Relaxed structures from a DFT study of the reaction GaCl(g) → GaCl* (adsorption of a growth species) on clean GaN(0001)-2×2 with Ga adatoms

They can include metastable forms and reference structures, such as a clean host or a free molecule. Learned potentials proposed many of the starting structures, and made any amorphous part.

A slab (B3F9Ga51H9N48), relaxed in r2SCAN+rVV10 with the first 45 atoms held:
120
Lattice="11.0051 0 0 -5.5026 9.5307 0 0 0 27.5" pbc="T T F"
F 3.091 1.156 6
F 8.459 2.099 6
F -0.544 3.099 6
F -2.412 4.332 6
F 2.956 5.276 6
F 4.958 6.276 6
F 3.091 7.509 6
F -2.546 8.453 6
F -0.544 9.453 6
B 3.668 0 6.457
B -1.834 3.177 6.457
B 3.668 6.354 6.457
H 9.171 0 6.987
H 0.917 1.588 6.987
H 6.42 1.588 6.987
H 3.668 3.177 6.987
H 0.917 4.765 6.987
H 6.42 4.765 6.987
H -1.834 6.354 6.987
H -4.585 7.942 6.987
H 0.917 7.942 6.987
N 3.668 0 7.997
N 9.171 0 7.997
N 0.917 1.588 7.997
N 6.42 1.588 7.997
N -1.834 3.177 7.997
N 3.668 3.177 7.997
N 0.917 4.765 7.997
N 6.42 4.765 7.997
N -1.834 6.354 7.997
N 3.668 6.354 7.997
N -4.585 7.942 7.997
N 0.917 7.942 7.997
Ga 1.834 0 8.635
Ga 7.337 0 8.635
Ga -0.917 1.588 8.635
Ga 4.586 1.588 8.635
Ga 1.834 3.177 8.635
Ga 7.337 3.177 8.635
Ga -0.917 4.765 8.635
Ga 4.585 4.765 8.635
Ga -3.668 6.354 8.635
Ga 1.834 6.354 8.635
Ga -0.917 7.942 8.635
Ga 4.585 7.942 8.635
N 1.825 0.005 10.578
N -0.908 1.583 10.578
N 4.589 1.595 10.577
N 1.832 3.173 10.57
N 7.328 3.182 10.578
N -0.914 4.771 10.576
N 4.595 4.76 10.578
N 7.334 6.349 10.57
N 1.825 6.359 10.578
N -0.908 7.937 10.578
N 4.589 7.948 10.577
N 1.832 9.526 10.57
Ga 9.171 0.003 11.223
Ga 6.422 1.59 11.223
Ga 3.669 3.18 11.223
Ga 9.17 3.175 11.206
Ga 0.919 4.767 11.223
Ga -1.834 6.357 11.223
Ga 3.667 6.352 11.206
Ga -4.583 7.944 11.223
Ga -1.835 9.529 11.206
Ga 0.917 1.587 11.25
Ga 6.419 4.764 11.25
Ga 0.917 7.941 11.25
N 9.168 3.172 13.147
N 3.666 6.349 13.147
N -1.837 9.526 13.147
N 9.166 0.005 13.156
N 0.918 1.59 13.215
N 6.426 1.587 13.156
N 3.664 3.182 13.156
N 0.924 4.764 13.156
N 6.42 4.767 13.215
N -1.839 6.359 13.156
N -4.579 7.941 13.156
N 0.918 7.943 13.216
Ga 7.352 0.026 13.828
Ga 4.585 1.587 13.798
Ga 10.057 1.59 13.822
Ga 1.849 3.203 13.828
Ga 7.354 3.151 13.822
Ga -0.918 4.764 13.798
Ga 4.554 4.767 13.822
Ga 1.851 6.327 13.822
Ga -3.653 6.38 13.828
Ga -0.948 7.944 13.822
Ga 4.585 7.941 13.798
Ga -3.651 9.505 13.822
N 4.585 1.588 15.668
N -0.918 4.765 15.668
N 4.585 7.942 15.668
N 7.351 0.025 15.798
N 10.058 1.588 15.794
N 1.848 3.201 15.798
N 7.352 3.151 15.794
N 4.556 4.765 15.794
N 1.849 6.328 15.794
N -3.654 6.378 15.798
N -0.947 7.942 15.794
N -3.653 9.505 15.794
Ga 0.916 1.587 16.111
Ga 6.419 4.764 16.11
Ga 0.917 7.941 16.111
Ga 3.682 0.024 16.547
Ga 6.392 1.589 16.547
Ga -1.821 3.201 16.547
Ga 3.682 3.153 16.547
Ga 0.889 4.766 16.548
Ga -1.82 6.33 16.547
Ga 3.682 6.377 16.547
Ga 6.392 7.943 16.547
Ga 3.682 9.507 16.547
Ga 4.585 1.589 18.201
Ga -0.917 4.765 18.201
Ga 4.585 7.942 18.201

A slab (B3ClF9Ga52H9N48), relaxed in r2SCAN+rVV10 with the first 45 atoms held:
122
Lattice="11.0051 0 0 -5.5026 9.5307 0 0 0 27.5" pbc="T T F"
F 3.091 1.156 6
F 8.459 2.099 6
F -0.544 3.099 6
F -2.412 4.332 6
F 2.956 5.276 6
F 4.958 6.276 6
F 3.091 7.509 6
F -2.546 8.453 6
F -0.544 9.453 6
B 3.668 0 6.457
B -1.834 3.177 6.457
B 3.668 6.354 6.457
H 9.171 0 6.987
H 0.917 1.588 6.987
H 6.42 1.588 6.987
H 3.668 3.177 6.987
H 0.917 4.765 6.987
H 6.42 4.765 6.987
H -1.834 6.354 6.987
H -4.585 7.942 6.987
H 0.917 7.942 6.987
N 3.668 0 7.997
N 9.171 0 7.997
N 0.917 1.588 7.997
N 6.42 1.588 7.997
N -1.834 3.177 7.997
N 3.668 3.177 7.997
N 0.917 4.765 7.997
N 6.42 4.765 7.997
N -1.834 6.354 7.997
N 3.668 6.354 7.997
N -4.585 7.942 7.997
N 0.917 7.942 7.997
Ga 1.834 0 8.635
Ga 7.337 0 8.635
Ga -0.917 1.588 8.635
Ga 4.586 1.588 8.635
Ga 1.834 3.177 8.635
Ga 7.337 3.177 8.635
Ga -0.917 4.765 8.635
Ga 4.585 4.765 8.635
Ga -3.668 6.354 8.635
Ga 1.834 6.354 8.635
Ga -0.917 7.942 8.635
Ga 4.585 7.942 8.635
N 1.826 0.003 10.583
N -0.908 1.583 10.578
N 4.589 1.594 10.578
N 1.831 3.172 10.571
N 7.329 3.18 10.573
N -0.915 4.774 10.576
N 4.593 4.76 10.573
N 1.824 6.358 10.578
N 7.336 6.352 10.565
N -0.91 7.937 10.583
N 4.592 7.949 10.577
N 1.831 9.525 10.571
Ga 3.668 -0.001 11.21
Ga 9.172 0.001 11.222
Ga 6.424 1.592 11.222
Ga 3.669 3.183 11.222
Ga 9.169 3.176 11.205
Ga 0.917 4.767 11.221
Ga 6.421 4.767 11.241
Ga -1.84 6.356 11.231
Ga 3.669 6.352 11.205
Ga -4.581 7.937 11.231
Ga 0.916 1.587 11.25
Ga 0.916 7.94 11.25
N 9.167 3.175 13.14
N 3.668 6.35 13.14
N 3.668 0 13.162
N 9.165 0.004 13.156
N 0.916 1.588 13.22
N 6.428 1.592 13.157
N 3.667 3.186 13.157
N 0.923 4.762 13.156
N 6.422 4.77 13.181
N -1.85 6.357 13.166
N -4.575 7.93 13.166
N 0.917 7.941 13.22
Ga 7.352 0.028 13.821
Ga 4.591 1.599 13.778
Ga 10.048 1.593 13.817
Ga 1.85 3.204 13.821
Ga 7.346 3.182 13.825
Ga -0.921 4.763 13.797
Ga 4.585 4.776 13.825
Ga 1.858 6.322 13.817
Ga -0.951 7.933 13.816
Ga 4.585 7.938 13.797
Ga -3.66 9.497 13.816
Ga 7.334 6.348 13.875
N 4.596 1.608 15.686
N -0.915 4.765 15.668
N 4.584 7.944 15.668
N 7.345 0.021 15.805
N 10.055 1.583 15.79
N 1.848 3.194 15.805
N 7.355 3.167 15.751
N 4.568 4.776 15.751
N 1.845 6.323 15.79
N -3.668 6.354 15.823
N -0.945 7.944 15.802
N -3.653 9.507 15.802
Ga 0.904 1.587 16.108
Ga 0.922 7.93 16.107
Ga 3.682 0.023 16.454
Ga 6.426 1.62 16.462
Ga -1.839 3.2 16.515
Ga 3.693 3.198 16.462
Ga 6.417 4.762 16.471
Ga 3.691 6.361 16.517
Ga 0.881 4.768 16.564
Ga -1.841 6.319 16.553
Ga 6.393 7.918 16.552
Ga 3.688 9.501 16.563
Ga 4.527 1.488 18.216
Ga -0.943 4.745 18.206
Ga 4.582 7.911 18.205
Ga 5.795 3.679 18.554
Cl 5.754 3.6 20.72

A slab (B3ClF9Ga52H9N48), relaxed in r2SCAN+rVV10 with the first 45 atoms held:
122
Lattice="11.0051 0 0 -5.5026 9.5307 0 0 0 27.5" pbc="T T F"
F 3.091 1.156 6
F 8.459 2.099 6
F -0.544 3.099 6
F -2.412 4.332 6
F 2.956 5.276 6
F 4.958 6.276 6
F 3.091 7.509 6
F -2.546 8.453 6
F -0.544 9.453 6
B 3.668 0 6.457
B -1.834 3.177 6.457
B 3.668 6.354 6.457
H 9.171 0 6.987
H 0.917 1.588 6.987
H 6.42 1.588 6.987
H 3.668 3.177 6.987
H 0.917 4.765 6.987
H 6.42 4.765 6.987
H -1.834 6.354 6.987
H -4.585 7.942 6.987
H 0.917 7.942 6.987
N 3.668 0 7.997
N 9.171 0 7.997
N 0.917 1.588 7.997
N 6.42 1.588 7.997
N -1.834 3.177 7.997
N 3.668 3.177 7.997
N 0.917 4.765 7.997
N 6.42 4.765 7.997
N -1.834 6.354 7.997
N 3.668 6.354 7.997
N -4.585 7.942 7.997
N 0.917 7.942 7.997
Ga 1.834 0 8.635
Ga 7.337 0 8.635
Ga -0.917 1.588 8.635
Ga 4.586 1.588 8.635
Ga 1.834 3.177 8.635
Ga 7.337 3.177 8.635
Ga -0.917 4.765 8.635
Ga 4.585 4.765 8.635
Ga -3.668 6.354 8.635
Ga 1.834 6.354 8.635
Ga -0.917 7.942 8.635
Ga 4.585 7.942 8.635
N 1.826 0.003 10.573
N -0.911 1.583 10.573
N 4.589 1.595 10.578
N 1.832 3.174 10.565
N 7.329 3.18 10.583
N -0.916 4.769 10.577
N 4.595 4.76 10.58
N 7.335 6.349 10.57
N 1.825 6.359 10.578
N -0.907 7.937 10.579
N 4.587 7.951 10.577
N 1.833 9.528 10.575
Ga 9.175 0.008 11.231
Ga 0.913 1.587 11.241
Ga 6.42 1.59 11.226
Ga -1.831 3.17 11.215
Ga 3.666 3.18 11.222
Ga 0.918 4.766 11.221
Ga -1.833 6.355 11.222
Ga 3.668 6.353 11.205
Ga -4.584 7.945 11.221
Ga -1.838 9.528 11.205
Ga 6.42 4.764 11.25
Ga 0.918 7.941 11.25
N 0.921 4.762 13.15
N 3.667 6.348 13.147
N -4.581 7.943 13.149
N -1.842 9.526 13.148
N 9.174 0.014 13.166
N 0.913 1.589 13.181
N 6.421 1.587 13.171
N 3.659 3.182 13.157
N 9.176 3.163 13.157
N 6.423 4.766 13.22
N -1.837 6.36 13.156
N 0.92 7.943 13.22
Ga 7.362 0.023 13.821
Ga 4.571 1.587 13.778
Ga 1.826 3.181 13.831
Ga 7.364 3.154 13.816
Ga -0.916 4.762 13.797
Ga 4.553 4.766 13.816
Ga 1.853 6.318 13.817
Ga -3.652 6.389 13.823
Ga -0.949 7.945 13.816
Ga 4.587 7.942 13.797
Ga -3.675 9.527 13.825
Ga -0.912 1.59 13.869
N 4.562 1.588 15.686
N -0.92 4.766 15.668
N 4.583 7.94 15.668
N 7.348 0.024 15.806
N 10.086 1.589 15.819
N 1.833 3.197 15.754
N 7.349 3.152 15.803
N 4.562 4.762 15.802
N 1.856 6.329 15.79
N -3.647 6.378 15.793
N -0.94 7.945 15.801
N -3.669 9.51 15.751
Ga 6.426 4.775 16.108
Ga 0.924 7.931 16.107
Ga 3.638 0.01 16.462
Ga 0.919 1.587 16.471
Ga 6.392 1.588 16.455
Ga 3.639 3.167 16.462
Ga 0.899 4.75 16.516
Ga 6.401 7.958 16.515
Ga -1.8 3.188 16.552
Ga -1.818 6.322 16.563
Ga 3.684 6.386 16.564
Ga 3.703 9.52 16.552
Ga 4.699 1.589 18.216
Ga -0.887 4.753 18.205
Ga 4.616 7.956 18.205
Ga 2.165 1.586 18.556
Cl 2.249 1.583 20.721

A slab (B3ClF9Ga52H9N48), relaxed in r2SCAN+rVV10 with the first 45 atoms held:
122
Lattice="11.0051 0 0 -5.5026 9.5307 0 0 0 27.5" pbc="T T F"
F 3.091 1.156 6
F 8.459 2.099 6
F -0.544 3.099 6
F -2.412 4.332 6
F 2.956 5.276 6
F 4.958 6.276 6
F 3.091 7.509 6
F -2.546 8.453 6
F -0.544 9.453 6
B 3.668 0 6.457
B -1.834 3.177 6.457
B 3.668 6.354 6.457
H 9.171 0 6.987
H 0.917 1.588 6.987
H 6.42 1.588 6.987
H 3.668 3.177 6.987
H 0.917 4.765 6.987
H 6.42 4.765 6.987
H -1.834 6.354 6.987
H -4.585 7.942 6.987
H 0.917 7.942 6.987
N 3.668 0 7.997
N 9.171 0 7.997
N 0.917 1.588 7.997
N 6.42 1.588 7.997
N -1.834 3.177 7.997
N 3.668 3.177 7.997
N 0.917 4.765 7.997
N 6.42 4.765 7.997
N -1.834 6.354 7.997
N 3.668 6.354 7.997
N -4.585 7.942 7.997
N 0.917 7.942 7.997
Ga 1.834 0 8.635
Ga 7.337 0 8.635
Ga -0.917 1.588 8.635
Ga 4.586 1.588 8.635
Ga 1.834 3.177 8.635
Ga 7.337 3.177 8.635
Ga -0.917 4.765 8.635
Ga 4.585 4.765 8.635
Ga -3.668 6.354 8.635
Ga 1.834 6.354 8.635
Ga -0.917 7.942 8.635
Ga 4.585 7.942 8.635
N 1.824 0.005 10.58
N -0.907 1.584 10.578
N 4.588 1.594 10.579
N 1.833 3.174 10.575
N 7.327 3.183 10.579
N -0.911 4.771 10.577
N 4.592 4.76 10.583
N 7.333 6.349 10.57
N 1.826 6.356 10.573
N -0.91 7.937 10.573
N 4.588 7.945 10.577
N 1.833 9.528 10.566
Ga 9.171 0.001 11.221
Ga 0.916 1.589 11.25
Ga 6.424 1.588 11.222
Ga -1.834 3.176 11.205
Ga 3.669 3.179 11.226
Ga 0.921 4.773 11.231
Ga 6.419 4.766 11.25
Ga -1.833 6.356 11.222
Ga 3.661 6.353 11.215
Ga -4.585 7.943 11.221
Ga 0.918 7.938 11.241
Ga -1.834 9.525 11.206
N 9.166 0.002 13.149
N 9.166 3.173 13.146
N -1.834 9.521 13.149
N 0.917 1.592 13.22
N 6.428 1.583 13.157
N 3.667 3.177 13.171
N 0.928 4.775 13.167
N 6.419 4.769 13.22
N -1.836 6.358 13.15
N 3.653 6.351 13.157
N -4.579 7.943 13.156
N 0.919 7.939 13.182
Ga 4.591 1.574 13.778
Ga 10.049 1.587 13.816
Ga 7.353 3.15 13.815
Ga 1.842 3.211 13.822
Ga -0.918 4.766 13.797
Ga 4.552 4.778 13.816
Ga -3.646 6.386 13.823
Ga -0.917 7.934 13.827
Ga 4.582 7.941 13.797
Ga -3.651 9.504 13.815
Ga 1.842 9.526 13.828
Ga 1.832 6.359 13.869
N 4.597 1.567 15.687
N -0.919 4.762 15.668
N 4.587 7.942 15.669
N 7.355 0.011 15.751
N 10.056 1.594 15.788
N 1.851 3.199 15.807
N 7.345 3.157 15.8
N 4.558 4.764 15.802
N -3.658 6.385 15.794
N 1.834 6.353 15.819
N -0.935 7.931 15.755
N -3.656 9.512 15.8
Ga 0.904 1.59 16.107
Ga 6.425 4.777 16.108
Ga 6.426 1.56 16.46
Ga 3.685 3.155 16.46
Ga -1.812 6.344 16.518
Ga 0.916 7.945 16.472
Ga -1.813 9.509 16.457
Ga 3.664 9.508 16.513
Ga -1.816 3.205 16.562
Ga 0.891 4.789 16.552
Ga 3.66 6.389 16.552
Ga 6.383 7.941 16.564
Ga 4.522 1.679 18.213
Ga -0.922 4.792 18.203
Ga 4.557 7.96 18.207
Ga 0.34 9.047 18.558
Cl 0.392 9.142 20.722

A slab (B3ClF9Ga52H9N48), relaxed in r2SCAN+rVV10 with the first 45 atoms held:
122
Lattice="11.0051 0 0 -5.5026 9.5307 0 0 0 27.5" pbc="T T F"
F 3.091 1.156 6
F 8.459 2.099 6
F -0.544 3.099 6
F -2.412 4.332 6
F 2.956 5.276 6
F 4.958 6.276 6
F 3.091 7.509 6
F -2.546 8.453 6
F -0.544 9.453 6
B 3.668 0 6.457
B -1.834 3.177 6.457
B 3.668 6.354 6.457
H 9.171 0 6.987
H 0.917 1.588 6.987
H 6.42 1.588 6.987
H 3.668 3.177 6.987
H 0.917 4.765 6.987
H 6.42 4.765 6.987
H -1.834 6.354 6.987
H -4.585 7.942 6.987
H 0.917 7.942 6.987
N 3.668 0 7.997
N 9.171 0 7.997
N 0.917 1.588 7.997
N 6.42 1.588 7.997
N -1.834 3.177 7.997
N 3.668 3.177 7.997
N 0.917 4.765 7.997
N 6.42 4.765 7.997
N -1.834 6.354 7.997
N 3.668 6.354 7.997
N -4.585 7.942 7.997
N 0.917 7.942 7.997
Ga 1.834 0 8.635
Ga 7.337 0 8.635
Ga -0.917 1.588 8.635
Ga 4.586 1.588 8.635
Ga 1.834 3.177 8.635
Ga 7.337 3.177 8.635
Ga -0.917 4.765 8.635
Ga 4.585 4.765 8.635
Ga -3.668 6.354 8.635
Ga 1.834 6.354 8.635
Ga -0.917 7.942 8.635
Ga 4.585 7.942 8.635
N 1.824 0.006 10.577
N -0.912 1.584 10.58
N 4.59 1.596 10.576
N 1.833 3.176 10.571
N 7.329 3.178 10.58
N -0.913 4.77 10.576
N 4.591 4.759 10.58
N 7.334 6.348 10.569
N 1.827 6.355 10.58
N -0.907 7.937 10.577
N 4.587 7.948 10.576
N 1.834 9.529 10.571
Ga 3.669 0 11.201
Ga 9.173 0.001 11.229
Ga 0.914 1.592 11.244
Ga 6.419 1.589 11.228
Ga -1.835 3.177 11.212
Ga 3.669 3.177 11.228
Ga 0.917 4.767 11.229
Ga 6.417 4.76 11.244
Ga -1.833 6.354 11.218
Ga 3.669 6.353 11.212
Ga -4.586 7.944 11.218
Ga 0.922 7.941 11.244
N -1.835 9.529 13.141
N 9.171 0.001 13.166
N 0.913 1.598 13.202
N 6.421 1.586 13.166
N -1.835 3.178 13.157
N 3.665 3.176 13.166
N 0.917 4.766 13.166
N 6.415 4.757 13.204
N -1.837 6.357 13.151
N 3.67 6.354 13.157
N -4.582 7.941 13.151
N 0.928 7.944 13.202
Ga 7.354 0.026 13.83
Ga 4.581 1.58 13.821
Ga 10.057 1.592 13.824
Ga 7.353 3.149 13.825
Ga 1.848 3.205 13.83
Ga -0.922 4.771 13.821
Ga 4.554 4.766 13.825
Ga 1.853 6.328 13.824
Ga -3.659 6.37 13.801
Ga -0.938 7.944 13.795
Ga 4.593 7.941 13.822
Ga -3.656 9.514 13.795
N 4.57 1.562 15.711
N -0.933 4.793 15.711
N -0.922 7.943 15.748
N 4.617 7.943 15.712
N -3.665 9.527 15.748
N 7.362 0.023 15.803
N 10.054 1.598 15.798
N 7.347 3.142 15.8
N 1.842 3.21 15.803
N 4.55 4.757 15.799
N 1.859 6.329 15.798
N -3.668 6.355 15.751
Ga 0.91 1.599 16.095
Ga 6.411 4.751 16.099
Ga 0.93 7.941 16.095
Ga -1.841 6.366 16.52
Ga -4.571 7.942 16.521
Ga -1.841 9.519 16.523
Ga 6.397 1.575 16.57
Ga -1.832 3.203 16.571
Ga 3.668 3.151 16.57
Ga 0.894 4.779 16.573
Ga 3.69 6.368 16.572
Ga 3.692 9.518 16.572
Ga 4.603 1.618 18.281
Ga -0.903 4.74 18.285
Ga 4.556 7.942 18.285
Ga -2.751 7.94 18.454
Cl -2.75 7.941 20.611

A slab (B3ClF9Ga52H9N48), relaxed in r2SCAN+rVV10 with the first 45 atoms held:
122
Lattice="11.0051 0 0 -5.5026 9.5307 0 0 0 27.5" pbc="T T F"
F 3.091 1.156 6
F 8.459 2.099 6
F -0.544 3.099 6
F -2.412 4.332 6
F 2.956 5.276 6
F 4.958 6.276 6
F 3.091 7.509 6
F -2.546 8.453 6
F -0.544 9.453 6
B 3.668 0 6.457
B -1.834 3.177 6.457
B 3.668 6.354 6.457
H 9.171 0 6.987
H 0.917 1.588 6.987
H 6.42 1.588 6.987
H 3.668 3.177 6.987
H 0.917 4.765 6.987
H 6.42 4.765 6.987
H -1.834 6.354 6.987
H -4.585 7.942 6.987
H 0.917 7.942 6.987
N 3.668 0 7.997
N 9.171 0 7.997
N 0.917 1.588 7.997
N 6.42 1.588 7.997
N -1.834 3.177 7.997
N 3.668 3.177 7.997
N 0.917 4.765 7.997
N 6.42 4.765 7.997
N -1.834 6.354 7.997
N 3.668 6.354 7.997
N -4.585 7.942 7.997
N 0.917 7.942 7.997
Ga 1.834 0 8.635
Ga 7.337 0 8.635
Ga -0.917 1.588 8.635
Ga 4.586 1.588 8.635
Ga 1.834 3.177 8.635
Ga 7.337 3.177 8.635
Ga -0.917 4.765 8.635
Ga 4.585 4.765 8.635
Ga -3.668 6.354 8.635
Ga 1.834 6.354 8.635
Ga -0.917 7.942 8.635
Ga 4.585 7.942 8.635
N 1.825 0.004 10.578
N -0.908 1.583 10.578
N 4.59 1.594 10.577
N 1.832 3.173 10.569
N 7.327 3.181 10.579
N -0.915 4.772 10.577
N 4.597 4.76 10.578
N 7.334 6.35 10.57
N 1.824 6.36 10.578
N -0.909 7.936 10.579
N 4.589 7.948 10.577
N 1.832 9.526 10.57
Ga 9.171 0.002 11.224
Ga 0.917 1.588 11.248
Ga 6.423 1.588 11.226
Ga 3.67 3.179 11.221
Ga 9.17 3.175 11.206
Ga 0.918 4.767 11.221
Ga -1.836 6.357 11.226
Ga 3.667 6.351 11.203
Ga -4.584 7.943 11.224
Ga -1.836 9.529 11.206
Ga 6.422 4.765 11.251
Ga 0.916 7.944 11.251
N 9.169 3.172 13.145
N 3.663 6.345 13.143
N -1.838 9.526 13.145
N 9.168 0.003 13.158
N 0.919 1.592 13.212
N 6.43 1.583 13.161
N 3.666 3.18 13.153
N 0.921 4.765 13.154
N 6.426 4.768 13.219
N -1.844 6.36 13.162
N -4.581 7.941 13.158
N 0.916 7.949 13.219
Ga 7.358 0.026 13.84
Ga 4.586 1.585 13.799
Ga 10.059 1.591 13.819
Ga 7.357 3.148 13.823
Ga 1.851 3.206 13.823
Ga -0.92 4.764 13.799
Ga 4.558 4.764 13.813
Ga 1.847 6.329 13.814
Ga -3.657 6.386 13.841
Ga -0.952 7.945 13.823
Ga 4.581 7.935 13.8
Ga -3.652 9.506 13.819
N 4.59 1.581 15.669
N -0.925 4.765 15.669
N 4.569 7.914 15.687
N 7.369 0.016 15.826
N 10.061 1.58 15.788
N 7.356 3.144 15.796
N 1.851 3.207 15.793
N 4.564 4.761 15.783
N 1.842 6.333 15.784
N -3.672 6.39 15.826
N -0.955 7.943 15.796
N -3.661 9.503 15.788
Ga 0.92 1.593 16.1
Ga 6.425 4.755 16.101
Ga 0.906 7.942 16.102
Ga 3.674 0.026 16.546
Ga -1.814 3.194 16.545
Ga 3.685 3.153 16.546
Ga 0.888 4.768 16.546
Ga 3.68 6.372 16.515
Ga 6.393 1.585 16.559
Ga -1.825 6.33 16.559
Ga 6.349 7.958 16.556
Ga 3.716 9.478 16.554
Ga 4.576 1.597 18.207
Ga -0.906 4.761 18.207
Ga 4.928 8.548 18.578
Ga 3.801 6.559 19.065
Cl 3.024 5.139 20.468

A slab (B3ClF9Ga52H9N48), relaxed in r2SCAN+rVV10 with the first 45 atoms held:
122
Lattice="11.0051 0 0 -5.5026 9.5307 0 0 0 27.5" pbc="T T F"
F 3.091 1.156 6
F 8.459 2.099 6
F -0.544 3.099 6
F -2.412 4.332 6
F 2.956 5.276 6
F 4.958 6.276 6
F 3.091 7.509 6
F -2.546 8.453 6
F -0.544 9.453 6
B 3.668 0 6.457
B -1.834 3.177 6.457
B 3.668 6.354 6.457
H 9.171 0 6.987
H 0.917 1.588 6.987
H 6.42 1.588 6.987
H 3.668 3.177 6.987
H 0.917 4.765 6.987
H 6.42 4.765 6.987
H -1.834 6.354 6.987
H -4.585 7.942 6.987
H 0.917 7.942 6.987
N 3.668 0 7.997
N 9.171 0 7.997
N 0.917 1.588 7.997
N 6.42 1.588 7.997
N -1.834 3.177 7.997
N 3.668 3.177 7.997
N 0.917 4.765 7.997
N 6.42 4.765 7.997
N -1.834 6.354 7.997
N 3.668 6.354 7.997
N -4.585 7.942 7.997
N 0.917 7.942 7.997
Ga 1.834 0 8.635
Ga 7.337 0 8.635
Ga -0.917 1.588 8.635
Ga 4.586 1.588 8.635
Ga 1.834 3.177 8.635
Ga 7.337 3.177 8.635
Ga -0.917 4.765 8.635
Ga 4.585 4.765 8.635
Ga -3.668 6.354 8.635
Ga 1.834 6.354 8.635
Ga -0.917 7.942 8.635
Ga 4.585 7.942 8.635
N 1.825 0.005 10.578
N -0.909 1.583 10.578
N 4.589 1.595 10.577
N 1.832 3.172 10.57
N 7.327 3.184 10.578
N -0.914 4.773 10.577
N 4.594 4.76 10.578
N 7.335 6.35 10.571
N 1.826 6.358 10.579
N -0.908 7.937 10.578
N 4.589 7.947 10.577
N 1.831 9.524 10.57
Ga 9.171 0.001 11.221
Ga 0.916 1.587 11.248
Ga 6.423 1.59 11.22
Ga 3.669 3.18 11.224
Ga 9.17 3.176 11.204
Ga 0.919 4.767 11.222
Ga 3.668 6.35 11.209
Ga -1.833 6.358 11.226
Ga -4.583 7.944 11.222
Ga -1.835 9.528 11.207
Ga 6.417 4.766 11.251
Ga 0.915 7.939 11.251
N 9.168 3.175 13.145
N -1.836 9.527 13.148
N 9.167 0.002 13.154
N 0.915 1.59 13.213
N 6.431 1.587 13.152
N 3.665 3.18 13.157
N 0.924 4.763 13.155
N 6.417 4.771 13.219
N 3.667 6.344 13.152
N -1.837 6.364 13.161
N -4.579 7.942 13.155
N 0.914 7.939 13.219
Ga 7.352 0.022 13.82
Ga 4.591 1.587 13.797
Ga 10.053 1.59 13.818
Ga 1.848 3.202 13.824
Ga 7.354 3.155 13.814
Ga -0.917 4.766 13.799
Ga 4.551 4.762 13.835
Ga 1.852 6.323 13.823
Ga -3.652 6.384 13.828
Ga -0.951 7.949 13.835
Ga 4.586 7.939 13.799
Ga -3.653 9.506 13.818
N 4.615 1.588 15.683
N -0.914 4.772 15.669
N 4.589 7.934 15.669
N 7.35 0.016 15.789
N 10.052 1.588 15.789
N 1.855 3.195 15.793
N 7.351 3.159 15.784
N 4.554 4.745 15.822
N 1.853 6.321 15.796
N -3.65 6.386 15.8
N -0.948 7.962 15.821
N -3.647 9.511 15.789
Ga 0.909 1.587 16.099
Ga 6.424 4.774 16.102
Ga 0.921 7.931 16.102
Ga 6.395 1.589 16.514
Ga -1.821 3.203 16.546
Ga 0.891 4.757 16.547
Ga 6.394 7.951 16.547
Ga 3.682 9.504 16.546
Ga 3.691 0.068 16.553
Ga 3.691 3.108 16.553
Ga -1.818 6.333 16.559
Ga 3.684 6.374 16.559
Ga -0.919 4.753 18.208
Ga 4.584 7.954 18.208
Ga 3.892 1.587 18.577
Ga 6.177 1.587 19.067
Cl 7.788 1.586 20.478
